Relaxed point defects in MgCd4O5 (R-3m)

Each is one defect in a periodic cell, named by the atoms that it adds and removes. Nearby atoms may have rearranged, and its site needn't be the most stable one. Unless it was free, the lattice is the bulk crystal's, which may come from another functional.

One O vacancy (Cd36Mg9O44, charge +1, atomic moments summing to 0.7 μB), relaxed in r2SCAN+rVV10:
89
Lattice="-4.8523 -8.4045 0 4.8523 -8.4045 0 0 -1.8677 13.4298" pbc="T T T"
Mg 0 -11.204 0.001
O -0.004 -13.075 1.111
O -1.62 -10.274 1.108
O 1.613 -10.273 1.108
O -3.237 -7.473 1.11
O -0.004 -7.473 1.102
O 3.231 -7.472 1.111
O -1.624 -4.673 1.114
O 1.618 -4.673 1.117
O -0.003 -1.866 1.119
Cd -0.001 -14.943 2.522
Cd -1.619 -12.139 2.531
Cd 1.617 -12.138 2.529
Cd -3.234 -9.34 2.531
Cd -0.001 -9.339 2.536
Cd 3.233 -9.339 2.531
Cd -1.616 -6.539 2.528
Cd 1.615 -6.539 2.53
Cd -0.001 -3.736 2.534
O -3.23 -11.204 3.935
O 0.001 -11.215 3.935
O 3.232 -11.203 3.934
O -1.623 -8.401 3.935
O 1.626 -8.4 3.935
O 0.002 -5.609 3.933
O 0.001 -16.789 3.959
O -1.599 -14.017 3.961
O 1.604 -14.016 3.953
Cd 0.002 -13.073 5.309
Cd -1.617 -10.273 5.318
Cd 1.621 -10.273 5.32
Cd -3.232 -7.47 5.307
Cd 0.002 -7.469 5.319
Cd 3.237 -7.47 5.312
Cd -1.608 -4.665 5.314
Cd 1.613 -4.665 5.318
Cd 0.002 -1.875 5.318
O -1.598 -12.175 6.714
O 1.598 -12.178 6.711
O -3.254 -9.304 6.712
O 0.001 -9.339 6.701
O 3.256 -9.3 6.714
O -1.659 -6.536 6.71
O 1.661 -6.537 6.715
O 0.001 -3.735 6.725
Cd -0.001 -16.811 8.118
Cd -1.619 -14.009 8.119
Cd 1.616 -14.009 8.114
Cd -3.235 -11.205 8.108
Cd 0 -11.2 8.108
Cd 3.234 -11.205 8.106
Cd -1.612 -8.408 8.107
Cd 1.611 -8.408 8.111
Cd 0 -5.604 8.106
O 0 -13.094 9.467
O -1.621 -10.274 9.49
O 1.622 -10.275 9.491
O -3.252 -7.461 9.465
O 0 -7.464 9.491
O 3.25 -7.462 9.473
O -1.624 -4.673 9.491
O 1.624 -4.672 9.491
O 0.001 -1.86 9.491
Cd 0.002 -14.94 10.904
Cd -1.617 -12.138 10.895
Cd 1.621 -12.139 10.895
Cd -3.232 -9.339 10.895
Cd 0.003 -9.337 10.891
Cd 3.237 -9.34 10.897
Cd -1.613 -6.535 10.895
Cd 1.617 -6.535 10.897
Cd 0.002 -3.735 10.89
O 0.005 -16.807 12.315
O -1.614 -14.006 12.316
O 1.623 -14.006 12.315
O -3.231 -11.204 12.318
O 0.005 -11.208 12.306
O 3.241 -11.205 12.318
O -1.617 -8.4 12.308
O 1.625 -8.4 12.311
O 0.005 -5.601 12.323
Mg -3.233 -13.071 13.428
Mg -1.617 -10.275 13.428
Mg 1.617 -10.274 13.428
Mg -3.234 -7.471 13.427
Mg 0 -7.47 13.427
Mg 3.236 -7.47 13.428
Mg -1.617 -4.667 13.427
Mg 0.002 -1.869 13.426

One interstitial O atom (Cd36Mg9O46, charge -2), loosely relaxed in r2SCAN+rVV10:
91
Lattice="-4.8523 -8.4045 0 4.8523 -8.4045 0 0 -1.8677 13.4298" pbc="T T T"
Mg -1.612 -14.008 0.003
Mg -1.601 -2.798 0.093
O 1.308 -10.087 0.939
O -1.608 -5.024 0.929
O 0.3 -1.703 0.922
O -0.018 -13.089 1.105
O -1.621 -10.283 1.062
O -3.244 -7.468 1.057
O 0.006 -7.466 1.055
O 3.234 -7.445 1.095
O 1.641 -4.689 1.099
O 3.235 -11.209 2.001
Cd 0.01 -14.953 2.514
Cd -1.619 -12.125 2.516
Cd -3.25 -9.346 2.501
Cd 0.001 -9.342 2.509
Cd -1.62 -6.529 2.504
Cd 1.6 -6.549 2.514
Cd 1.547 -12.176 2.582
Cd 3.222 -9.261 2.564
Cd 0.072 -3.781 2.562
O 0.002 -16.78 3.944
O -1.619 -14.01 3.921
O -3.209 -11.216 3.949
O -1.623 -8.406 3.895
O 1.591 -14.038 3.951
O -0.041 -11.213 3.955
O 1.602 -8.37 3.953
O 0.02 -5.631 3.954
O 3.215 -11.206 4.494
Cd 0.001 -13.074 5.328
Cd -1.624 -10.269 5.312
Cd -3.238 -7.475 5.306
Cd -0.006 -7.472 5.311
Cd 3.232 -7.475 5.329
Cd 1.612 -4.671 5.327
Cd 1.568 -10.243 5.394
Cd -1.62 -4.722 5.385
Cd 0.031 -1.846 5.378
O 0 -14.943 6.719
O -1.62 -12.148 6.709
O -3.227 -9.324 6.706
O -0.02 -9.32 6.716
O -1.621 -6.558 6.719
O 1.616 -6.536 6.722
O 1.559 -12.18 6.817
O 3.233 -9.265 6.819
O 0.052 -3.775 6.814
Cd 0.004 -16.793 8.128
Cd -1.617 -14.011 8.104
Cd 1.615 -14.015 8.134
Cd -3.233 -11.214 8.113
Cd -0.004 -11.215 8.116
Cd 3.236 -11.21 8.086
Cd -1.623 -8.392 8.102
Cd 1.615 -8.387 8.129
Cd 0.002 -5.61 8.133
O -1.616 -10.266 9.406
O -0.004 -13.094 9.509
O 1.632 -10.274 9.492
O -3.233 -7.46 9.489
O 0 -7.459 9.488
O 3.237 -7.452 9.529
O -1.615 -4.671 9.522
O 1.625 -4.688 9.51
O -0.008 -1.868 9.494
Cd -1.612 -12.141 10.848
Cd -3.231 -9.339 10.842
Cd 0.007 -9.339 10.838
Cd 0.007 -14.935 10.911
Cd 1.627 -12.139 10.92
Cd 3.241 -9.343 10.893
Cd -1.613 -6.527 10.93
Cd 1.624 -6.532 10.909
Cd 0.002 -3.735 10.917
O -3.169 -11.169 12.182
O -0.049 -11.167 12.179
O -1.608 -8.467 12.174
O 0.001 -16.799 12.303
O -1.607 -14.015 12.321
O 1.617 -14.009 12.316
O 3.244 -11.192 12.309
O 1.635 -8.399 12.302
O 0.022 -5.61 12.31
Mg -3.193 -13.051 13.411
Mg -0.03 -13.048 13.42
Mg -4.809 -10.259 13.407
Mg -1.61 -10.272 13.385
Mg 1.578 -10.254 13.41
Mg -3.225 -7.511 13.415
Mg 0.001 -7.517 13.409

One interstitial O atom (Cd36Mg9O46, charge -1, atomic moments summing to 0.9 μB), loosely relaxed in r2SCAN+rVV10:
91
Lattice="-4.8523 -8.4045 0 4.8523 -8.4045 0 0 -1.8677 13.4298" pbc="T T T"
Mg 1.593 -14.04 0.004
Mg -0.042 -11.213 0.005
Mg 1.573 -8.437 0.005
Mg -0.051 -5.622 0.008
Mg 3.216 -5.612 0.004
O 0.519 -1.568 0.853
O -0.026 -13.09 1.101
O -1.592 -10.295 1.076
O 1.376 -10.236 1.055
O -0.009 -7.476 1.092
O 3.217 -7.457 1.103
O -3.242 -7.437 1.073
O -1.705 -4.897 1.06
O 1.617 -4.69 1.108
O -1.077 -2.487 1.673
Cd 0.023 -14.915 2.529
Cd -1.581 -12.133 2.53
Cd 1.762 -12.057 2.497
Cd -0.039 -9.35 2.535
Cd -1.645 -6.568 2.535
Cd 1.6 -6.547 2.527
Cd -3.233 -9.338 2.574
Cd 3.151 -9.203 2.653
Cd 0.072 -3.877 2.654
O -1.635 -14.02 3.927
O 1.609 -14.002 3.933
O 0.004 -11.221 3.932
O -1.636 -8.416 3.94
O -0.007 -16.78 3.963
O -3.214 -11.228 3.964
O 1.569 -8.373 3.978
O 0.002 -5.662 3.982
O 3.161 -11.251 4.208
Cd 0.011 -13.071 5.303
Cd -1.621 -10.29 5.325
Cd -3.251 -7.466 5.326
Cd 1.622 -4.686 5.35
Cd -0.017 -1.878 5.331
Cd 1.578 -10.277 5.377
Cd -0.025 -7.483 5.352
Cd 3.225 -7.459 5.35
Cd -1.641 -4.705 5.378
O -0.008 -14.935 6.724
O -1.617 -12.158 6.718
O -3.249 -9.343 6.702
O -0.017 -9.34 6.721
O -1.632 -6.55 6.737
O 1.606 -6.544 6.738
O 1.583 -12.165 6.792
O 3.227 -9.315 6.755
O 0.016 -3.755 6.759
Cd -0.01 -16.812 8.108
Cd -1.625 -14.015 8.115
Cd 1.607 -14.014 8.129
Cd -3.244 -11.212 8.112
Cd -0.009 -11.215 8.113
Cd 3.234 -11.211 8.11
Cd -1.632 -8.409 8.099
Cd 1.609 -8.407 8.122
Cd -0.008 -5.605 8.13
O -1.614 -10.268 9.433
O -0.009 -13.092 9.509
O 1.616 -10.274 9.497
O -3.248 -7.469 9.487
O -0.009 -7.475 9.491
O 3.226 -7.473 9.511
O -1.617 -4.67 9.526
O 1.608 -4.687 9.506
O -0.02 -1.87 9.498
Cd -3.229 -9.325 10.847
Cd -0.013 -14.952 10.894
Cd -1.604 -12.139 10.852
Cd 1.611 -12.137 10.891
Cd 3.219 -9.351 10.897
Cd -0.009 -9.344 10.877
Cd -1.621 -6.544 10.891
Cd 1.599 -6.547 10.9
Cd 0.013 -3.726 10.932
O -0.009 -11.19 12.248
O -3.141 -11.148 12.158
O -1.61 -8.419 12.248
O -0.021 -16.805 12.302
O -1.624 -14.029 12.307
O 1.592 -14.026 12.295
O 3.221 -11.22 12.33
O 1.614 -8.407 12.311
O -0.018 -5.61 12.331
Mg -0.007 -18.584 13.407
Mg -3.158 -13.128 13.409
Mg 3.13 -13.128 13.366
Mg -1.643 -10.288 13.403

One interstitial Mg atom (Cd36Mg10O45, charge +2), loosely relaxed in r2SCAN+rVV10:
91
Lattice="-4.8523 -8.4045 0 4.8523 -8.4045 0 0 -1.8677 13.4298" pbc="T T T"
O -0.006 -13.071 1.088
O -1.622 -10.284 1.089
O 1.63 -10.282 1.13
O -3.242 -7.474 1.087
O -0.004 -7.475 1.086
O 3.23 -7.482 1.074
O -1.622 -4.652 1.144
O 1.615 -4.667 1.09
O -0.022 -1.877 1.13
Cd -0.032 -14.928 2.481
Cd -1.618 -12.179 2.495
Cd 1.618 -12.137 2.521
Cd -3.208 -9.322 2.457
Cd -0.033 -9.321 2.459
Cd 3.232 -9.345 2.516
Cd -1.62 -6.578 2.456
Cd 1.647 -6.525 2.48
Cd -0.005 -3.734 2.518
O -0.012 -16.763 3.854
O -1.616 -14.013 3.937
O 1.572 -14.029 3.853
O -3.198 -11.24 3.857
O -0.035 -11.234 3.859
O 1.622 -8.358 3.854
O 0.047 -5.627 3.852
O -1.622 -8.41 3.959
O 3.235 -11.21 4.213
Cd 1.33 -10.103 5.142
Cd -1.614 -5.009 5.13
Cd 0.291 -1.701 5.136
Cd -0.002 -13.078 5.309
Cd -1.619 -10.294 5.322
Cd -3.255 -7.463 5.319
Cd 0.015 -7.463 5.318
Cd 3.235 -7.471 5.31
Cd 1.62 -4.675 5.309
Mg 3.237 -11.213 6.189
O 0.007 -14.946 6.691
O -1.617 -12.134 6.692
O 1.657 -12.118 6.714
O 3.235 -9.392 6.715
O -3.219 -9.33 6.726
O -0.019 -9.329 6.728
O -1.618 -6.557 6.722
O 1.61 -6.544 6.69
O -0.037 -3.714 6.713
Cd 0.004 -16.808 8.11
Cd -1.616 -14.008 8.099
Cd 1.62 -14.013 8.11
Cd -3.231 -11.203 8.111
Cd -0.004 -11.203 8.113
Cd -1.618 -8.403 8.146
Cd 1.613 -8.402 8.112
Cd -0.001 -5.609 8.109
Cd 3.228 -11.21 8.631
O 0.015 -13.067 9.48
O -1.619 -10.277 9.503
O -3.239 -7.468 9.495
O 0.004 -7.467 9.496
O 3.236 -7.481 9.477
O 1.609 -4.663 9.478
O 1.551 -10.23 9.564
O -1.612 -4.75 9.562
O 0.064 -1.831 9.564
Cd 0.007 -14.94 10.876
Cd -1.614 -12.139 10.88
Cd -3.207 -9.319 10.919
Cd -0.024 -9.319 10.921
Cd -1.615 -6.566 10.92
Cd 1.613 -6.537 10.876
Cd 1.568 -12.174 10.966
Cd 3.236 -9.275 10.963
Cd 0.056 -3.77 10.966
O 0.011 -16.794 12.324
O -1.613 -14.008 12.293
O 1.621 -14.015 12.342
O -3.225 -11.21 12.337
O 0 -11.209 12.338
O 3.239 -11.211 12.297
O -1.613 -8.392 12.346
O 1.615 -8.388 12.324
O 0.006 -5.611 12.342
Mg -0.003 -18.669 13.419
Mg -1.618 -15.859 13.409
Mg 1.602 -15.866 13.422
Mg -3.221 -13.094 13.423
Mg -0.013 -13.093 13.423
Mg -1.617 -10.282 13.395
Mg 1.619 -10.263 13.419
Mg 0.017 -7.462 13.423
Mg -1.617 -4.678 13.427

One interstitial Cd atom (Cd37Mg9O45, charge +2), relaxed in r2SCAN+rVV10:
91
Lattice="-4.8523 -8.4045 0 4.8523 -8.4045 0 0 -1.8677 13.4298" pbc="T T T"
Mg -1.615 -14.009 0.031
Mg -3.224 -11.197 0.048
Mg -4.837 -8.398 0.049
Mg 0.007 -5.637 0.048
Mg -0.041 -11.179 0.06
Mg -1.622 -8.404 0.063
Mg 1.589 -8.38 0.052
Mg -3.231 -5.65 0.056
Cd 3.182 -11.225 0.738
O 0.03 -13.057 1.131
O -3.249 -7.479 1.147
O 3.232 -7.491 1.135
O 1.602 -4.663 1.136
O -1.637 -10.279 1.151
O 1.407 -10.145 1.211
O -0.008 -7.47 1.151
O -1.611 -4.903 1.211
O 0.153 -1.781 1.213
Cd 0.006 -14.953 2.574
Cd -1.626 -12.131 2.573
Cd -3.205 -9.318 2.632
Cd -0.06 -9.307 2.644
Cd -1.624 -6.598 2.642
Cd 1.6 -6.544 2.576
Cd 1.496 -12.216 2.701
Cd 3.226 -9.221 2.685
Cd 0.094 -3.805 2.677
O 3.222 -11.219 3.845
O -1.616 -14.004 3.924
O 0.012 -16.795 4.001
O 1.612 -14.035 4.018
O -3.229 -11.212 4.007
O -0.025 -11.207 4.01
O -1.627 -8.4 4.028
O 1.594 -8.385 4.002
O 0 -5.624 4.017
Cd 1.619 -10.281 5.348
Cd -0.013 -1.879 5.344
Cd -0.015 -13.088 5.371
Cd -1.624 -10.278 5.364
Cd -3.237 -7.466 5.392
Cd -0.004 -7.465 5.396
Cd 3.231 -7.448 5.353
Cd -1.617 -4.667 5.364
Cd 1.63 -4.685 5.368
O 0.003 -14.932 6.737
O -1.614 -12.151 6.735
O 3.233 -9.356 6.697
O -3.241 -9.339 6.731
O 0.004 -9.345 6.735
O 1.618 -6.53 6.742
O 1.64 -12.146 6.768
O -1.617 -6.511 6.807
O -0.019 -3.739 6.769
Cd -0.028 -16.79 8.074
Cd -1.606 -14.038 8.098
Cd 1.628 -13.996 8.137
Cd -3.203 -11.188 8.061
Cd -0.023 -11.191 8.079
Cd 3.234 -11.206 8.127
Cd -1.616 -8.441 8.083
Cd 1.649 -8.395 8.083
Cd 0.002 -5.597 8.139
O -0.01 -1.793 9.441
O -0.022 -13.099 9.462
O 1.622 -10.224 9.458
O -3.283 -7.483 9.457
O 0.051 -7.499 9.461
O 3.239 -7.474 9.531
O 1.679 -4.707 9.45
O -1.628 -10.28 9.552
O -1.579 -4.651 9.804
Cd -1.615 -6.873 10.748
Cd 0.335 -3.535 10.708
Cd 1.339 -11.969 10.765
Cd -0.001 -14.944 10.91
Cd -1.604 -12.159 10.914
Cd -3.248 -9.316 10.91
Cd 0.019 -9.329 10.908
Cd 3.238 -9.321 10.904
Cd 1.636 -6.547 10.904
Mg -1.551 -4.645 11.776
O 0.017 -16.804 12.345
O -1.6 -13.996 12.344
O 1.668 -13.982 12.281
O 3.238 -11.19 12.298
O -1.614 -8.436 12.348
O 1.617 -8.409 12.345
O 0.028 -5.618 12.3
O -3.218 -11.195 12.35
O -0.029 -11.186 12.352

O in place of one Mg atom (Cd36Mg8O46, charge -2), loosely relaxed in r2SCAN+rVV10:
90
Lattice="-4.8523 -8.4045 0 4.8523 -8.4045 0 0 -1.8677 13.4298" pbc="T T T"
Mg -1.587 -14.034 0.004
Mg -3.241 -11.169 0.006
Mg 0.009 -11.206 0.03
Mg -1.636 -8.407 0.01
Mg -3.241 -5.621 0.012
Mg 0.009 -5.598 0.026
Mg 1.538 -8.316 0.077
Mg -1.582 -2.92 0.079
O -0.023 -7.464 1.121
O -1.622 -4.695 1.125
O 1.615 -4.673 1.11
O -0.013 -13.08 1.153
O -1.624 -10.285 1.151
O -3.088 -7.387 1.188
O 3.04 -7.369 1.21
O -0.011 -2.091 1.21
O 1.514 -10.338 1.254
Cd -0.01 -15.018 2.419
Cd -3.305 -9.317 2.417
Cd 3.269 -9.324 2.389
Cd -1.629 -12.149 2.538
Cd 1.608 -12.17 2.578
Cd -0.026 -9.339 2.576
Cd -1.598 -6.526 2.575
Cd 1.582 -6.504 2.597
Cd 0.01 -3.781 2.595
O -0.004 -16.815 3.902
O -1.596 -14 3.96
O 1.612 -14.009 3.965
O -3.217 -11.199 3.956
O -0.011 -11.217 3.985
O 3.23 -11.204 3.961
O -1.62 -8.414 3.95
O 1.623 -8.416 3.952
O -0.002 -5.604 3.985
Cd 0.012 -13.077 5.327
Cd -1.616 -10.264 5.32
Cd 1.637 -10.266 5.315
Cd -3.233 -7.477 5.294
Cd 0.007 -7.485 5.336
Cd 3.253 -7.48 5.291
Cd -1.618 -4.655 5.347
Cd 1.642 -4.653 5.34
Cd 0.005 -1.858 5.299
O 0.025 -14.942 6.712
O -1.593 -12.126 6.739
O -3.218 -9.322 6.694
O 0.021 -9.327 6.738
O 3.252 -9.327 6.719
O -1.597 -6.536 6.724
O 1.634 -6.536 6.701
O 0.017 -3.73 6.724
O 1.638 -12.126 6.756
Cd 0.037 -16.79 8.11
Cd -1.593 -14.006 8.08
Cd 1.661 -14.01 8.11
Cd -3.198 -11.181 8.115
Cd 0.03 -11.17 8.116
Cd 3.275 -11.182 8.136
Cd -1.609 -8.402 8.141
Cd 1.64 -8.392 8.118
Cd 0.023 -5.601 8.116
O 0.064 -1.833 9.438
O 0.043 -13.054 9.465
O 1.664 -10.252 9.535
O -1.586 -10.247 9.498
O -3.196 -7.459 9.495
O 0.033 -7.454 9.51
O 3.245 -7.427 9.458
O 1.662 -4.689 9.457
O -1.576 -4.645 9.53
Cd 0.04 -14.857 10.872
Cd -1.521 -12.152 10.872
Cd 1.63 -12.136 10.886
Cd 0.003 -9.34 10.919
Cd 3.295 -9.206 10.888
Cd -1.614 -6.539 10.918
Cd 1.652 -6.521 10.918
Cd 0.149 -3.754 10.884
Cd -3.316 -9.39 11.064
O 0.054 -16.53 12.242
O -2.962 -11.307 12.237
O 4.053 -10.738 12.23
O -1.611 -14.006 12.34
O -1.586 -8.389 12.314
O 1.615 -8.394 12.312
O 0.01 -5.612 12.311
O 1.648 -13.994 12.357
O 0.03 -11.193 12.36
O 2.812 -11.453 12.617

O in place of one Mg atom (Cd36Mg8O46, charge -1, atomic moments summing to 0.9 μB), loosely relaxed in r2SCAN+rVV10:
90
Lattice="-4.8523 -8.4045 0 4.8523 -8.4045 0 0 -1.8677 13.4298" pbc="T T T"
Mg -1.59 -14.028 0.013
Mg -3.237 -11.176 0.012
Mg 0.012 -11.201 0.025
Mg -1.663 -8.406 0.023
Mg -3.256 -5.645 0.022
Mg 0.003 -5.604 0.031
Mg 1.492 -8.274 0.107
Mg -1.568 -2.98 0.106
O -0.002 -13.062 1.135
O -1.608 -10.282 1.137
O -0.043 -7.458 1.126
O -1.627 -4.714 1.124
O 1.615 -4.671 1.099
O 1.556 -10.31 1.205
O -3.102 -7.394 1.186
O 3.035 -7.376 1.192
O -0.02 -2.089 1.191
Cd -0.016 -15.01 2.427
Cd -3.304 -9.318 2.423
Cd 3.272 -9.317 2.417
Cd -1.626 -12.146 2.548
Cd 1.608 -12.16 2.58
Cd -0.022 -9.337 2.579
Cd -1.612 -6.532 2.589
Cd 1.587 -6.504 2.605
Cd 0.011 -3.777 2.603
O -0.004 -16.815 3.905
O 1.623 -8.419 3.949
O -1.592 -13.999 3.953
O 1.607 -14.006 3.962
O -3.219 -11.191 3.951
O -0.004 -11.209 3.97
O 3.228 -11.2 3.958
O -1.625 -8.418 3.955
O -0.003 -5.601 3.989
Cd 0.013 -13.073 5.326
Cd -1.617 -10.263 5.323
Cd 1.636 -10.266 5.323
Cd -3.234 -7.479 5.299
Cd 0.006 -7.487 5.335
Cd 3.252 -7.478 5.296
Cd -1.621 -4.654 5.35
Cd 1.643 -4.648 5.339
Cd 0.007 -1.857 5.305
O 0.031 -14.949 6.709
O -1.592 -12.117 6.729
O -3.226 -9.331 6.716
O 0.022 -9.33 6.738
O 3.259 -9.331 6.734
O -1.597 -6.534 6.726
O 1.632 -6.536 6.694
O 0.018 -3.723 6.737
O 1.639 -12.126 6.759
Cd 0.042 -16.806 8.112
Cd -1.585 -13.999 8.051
Cd 1.665 -14.012 8.102
Cd -3.207 -11.176 8.115
Cd 0.029 -11.168 8.108
Cd 3.27 -11.188 8.134
Cd -1.604 -8.4 8.126
Cd 1.637 -8.395 8.102
Cd 0.02 -5.602 8.101
O 3.251 -7.415 9.44
O 1.678 -4.694 9.436
O 0.042 -13.057 9.451
O -1.595 -10.251 9.495
O -3.201 -7.469 9.493
O 0.039 -7.453 9.503
O 0.021 -1.863 9.534
O 1.685 -10.258 9.57
O -1.571 -4.628 9.565
Cd 0.045 -14.863 10.864
Cd 1.599 -12.157 10.861
Cd -1.522 -12.148 10.864
Cd -0.003 -9.334 10.896
Cd 3.292 -9.168 10.864
Cd -1.612 -6.551 10.896
Cd 1.653 -6.522 10.904
Cd 0.181 -3.784 10.86
Cd -3.289 -9.378 11.036
O 0.034 -16.559 12.232
O -2.997 -11.309 12.233
O -1.606 -14.005 12.33
O 1.673 -13.954 12.34
O 0.078 -11.19 12.341
O 4.01 -10.767 12.311
O -1.589 -8.393 12.313
O 1.621 -8.408 12.306
O 0.001 -5.604 12.305
O 2.878 -11.414 12.677

O in place of one Mg atom (Cd36Mg8O46, charge +1, atomic moments summing to 0.9 μB), loosely relaxed in r2SCAN+rVV10:
90
Lattice="-4.8523 -8.4045 0 4.8523 -8.4045 0 0 -1.8677 13.4298" pbc="T T T"
Mg -0.013 -5.608 0.015
Mg -3.136 -5.434 0.002
Mg 1.592 -2.801 0.024
Mg -1.573 -2.725 0.002
Mg 3.124 -5.589 0.098
O -3.356 -7.428 0.863
O 0.002 -13.104 1.127
O -1.636 -10.275 1.102
O 1.607 -10.288 1.099
O -0.126 -7.473 1.112
O -1.634 -4.717 1.135
O 1.588 -4.661 1.132
O 3.006 -7.352 1.229
O 0.009 -2.025 1.189
Cd 3.267 -9.305 2.447
Cd -3.284 -9.393 2.509
Cd -0.001 -9.347 2.535
Cd -0.1 -14.926 2.55
Cd -1.641 -12.136 2.561
Cd 1.61 -12.117 2.56
Cd -1.602 -6.516 2.591
Cd 1.529 -6.524 2.616
Cd -0.018 -3.755 2.59
O 0.003 -16.791 3.875
O 1.599 -14.038 3.882
O -0.021 -11.213 3.93
O 3.221 -11.194 3.94
O -1.673 -8.403 3.856
O 1.601 -8.425 3.941
O -1.646 -13.994 3.981
O -3.238 -11.208 3.97
O -0.019 -5.596 3.985
Cd -0.009 -13.077 5.327
Cd -1.629 -10.271 5.321
Cd 1.618 -10.272 5.315
Cd -3.251 -7.483 5.309
Cd -0.011 -7.491 5.33
Cd 3.225 -7.488 5.319
Cd -1.637 -4.658 5.338
Cd -0.012 -1.859 5.318
Cd 1.612 -4.659 5.367
O -0.002 -14.955 6.721
O 1.616 -12.152 6.702
O -1.618 -12.144 6.734
O -3.243 -9.337 6.721
O -0.011 -9.336 6.69
O 3.245 -9.338 6.724
O -1.624 -6.552 6.701
O 1.614 -6.555 6.735
O -0.009 -3.727 6.736
Cd 0.003 -16.823 8.12
Cd -1.626 -14.032 8.094
Cd 1.636 -14.025 8.084
Cd -3.237 -11.214 8.115
Cd 0.014 -11.2 8.065
Cd 3.25 -11.207 8.115
Cd -1.612 -8.408 8.098
Cd 1.627 -8.409 8.108
Cd 0.006 -5.606 8.114
O 0.013 -13.083 9.457
O -1.58 -10.287 9.468
O 1.623 -10.27 9.458
O -3.242 -7.488 9.539
O 0.01 -7.486 9.496
O -1.599 -4.68 9.477
O 1.624 -4.685 9.51
O 3.272 -7.515 9.579
O 0.023 -1.852 9.567
Cd 0.017 -14.915 10.842
Cd -1.548 -12.208 10.818
Cd 1.615 -12.164 10.842
Cd -3.156 -9.394 10.865
Cd 3.221 -9.405 10.929
Cd 0.029 -9.347 10.873
Cd -1.586 -6.524 10.87
Cd 1.616 -6.542 10.9
Cd 0.003 -3.691 10.977
O -3.01 -11.344 12.198
O 3.1 -11.278 12.237
O -1.553 -14.108 12.325
O 1.586 -14.048 12.294
O 0.009 -11.228 12.293
O -1.63 -8.407 12.294
O 1.63 -8.417 12.324
O -0.003 -5.609 12.326
O 0.125 -16.923 12.561
Mg 0.002 -13.093 13.425
Mg -1.536 -10.353 13.352
Mg 1.653 -10.289 13.421
O -4.458 -9.67 13.411

O in place of one Cd atom (Cd35Mg9O46, charge -2), loosely relaxed in r2SCAN+rVV10:
90
Lattice="-4.8523 -8.4045 0 4.8523 -8.4045 0 0 -1.8677 13.4298" pbc="T T T"
Mg -3.208 -11.183 0.018
Mg 3.233 -11.187 0.02
Mg 0.006 -5.62 0.014
O 0.018 -13.069 1.116
O -1.603 -10.258 1.133
O 1.624 -10.268 1.127
O -3.213 -7.456 1.11
O 0 -7.456 1.119
O 3.243 -7.464 1.122
O -1.605 -4.676 1.11
O 1.618 -4.666 1.101
O 0.009 -1.868 1.119
Cd 0.027 -14.926 2.532
Cd -1.599 -12.136 2.504
Cd 1.642 -12.143 2.53
Cd -3.207 -9.317 2.537
Cd 0.015 -9.312 2.532
Cd 1.623 -6.524 2.536
Cd 0.012 -3.743 2.536
Cd 3.254 -9.325 2.567
Cd -1.608 -6.532 2.573
O 0.053 -16.779 3.864
O -1.612 -13.954 3.883
O 1.643 -13.993 3.931
O -3.186 -11.23 3.881
O 0.008 -11.205 3.906
O 3.254 -11.223 3.898
O -1.592 -8.389 3.938
O 1.615 -8.38 3.905
O 0.024 -5.59 3.947
Cd 0.03 -13.019 5.331
Cd -1.549 -10.28 5.329
Cd 1.575 -10.299 5.291
Cd 3.287 -7.319 5.282
Cd 0.156 -1.9 5.278
Cd -3.272 -7.488 5.398
Cd 0.016 -7.472 5.354
Cd -1.612 -4.656 5.35
Cd 1.647 -4.654 5.359
O 3.314 -9.296 6.148
O 0.023 -14.799 6.624
O -3.097 -9.391 6.619
O -1.616 -12.14 6.747
O -1.599 -6.525 6.719
O 1.627 -6.531 6.709
O 0.008 -3.732 6.709
O 1.667 -12.095 6.757
O 0.067 -9.32 6.757
O 3.579 -9.144 7.595
Cd -1.557 -14.111 8.128
Cd 1.573 -14.092 8.122
Cd -0.001 -11.207 8.127
Cd -3.296 -11.101 8.125
Cd -1.711 -8.398 8.122
Cd 0.019 -5.596 8.12
Cd 3.275 -11.237 8.203
Cd 1.614 -8.353 8.205
O 0.014 -13.063 9.52
O -1.602 -10.267 9.516
O -0.031 -7.465 9.504
O -1.626 -4.699 9.505
O 1.638 -4.654 9.469
O 1.58 -10.296 9.574
O -3.167 -7.428 9.589
O 3.133 -7.364 9.685
O 0.038 -2.011 9.682
Cd 3.285 -9.309 10.813
Cd 0.01 -14.968 10.855
Cd -1.621 -12.142 10.874
Cd 1.628 -12.146 10.909
Cd -3.254 -9.315 10.85
Cd 0.001 -9.327 10.905
Cd -1.612 -6.533 10.913
Cd 1.584 -6.496 10.94
Cd 0.019 -3.786 10.943
O 0.004 -11.203 12.35
O -1.601 -8.407 12.341
O 0.014 -16.802 12.358
O -1.599 -13.975 12.369
O 1.625 -13.992 12.355
O -3.198 -11.207 12.365
O 3.235 -11.202 12.357
O 1.623 -8.411 12.351
O 0.003 -5.602 12.359
Mg -1.608 -15.88 13.408
Mg 0.01 -13.063 13.418
Mg -4.845 -10.265 13.421
Mg -1.611 -10.262 13.42
Mg 1.641 -10.26 13.417
Mg -3.222 -7.474 13.421
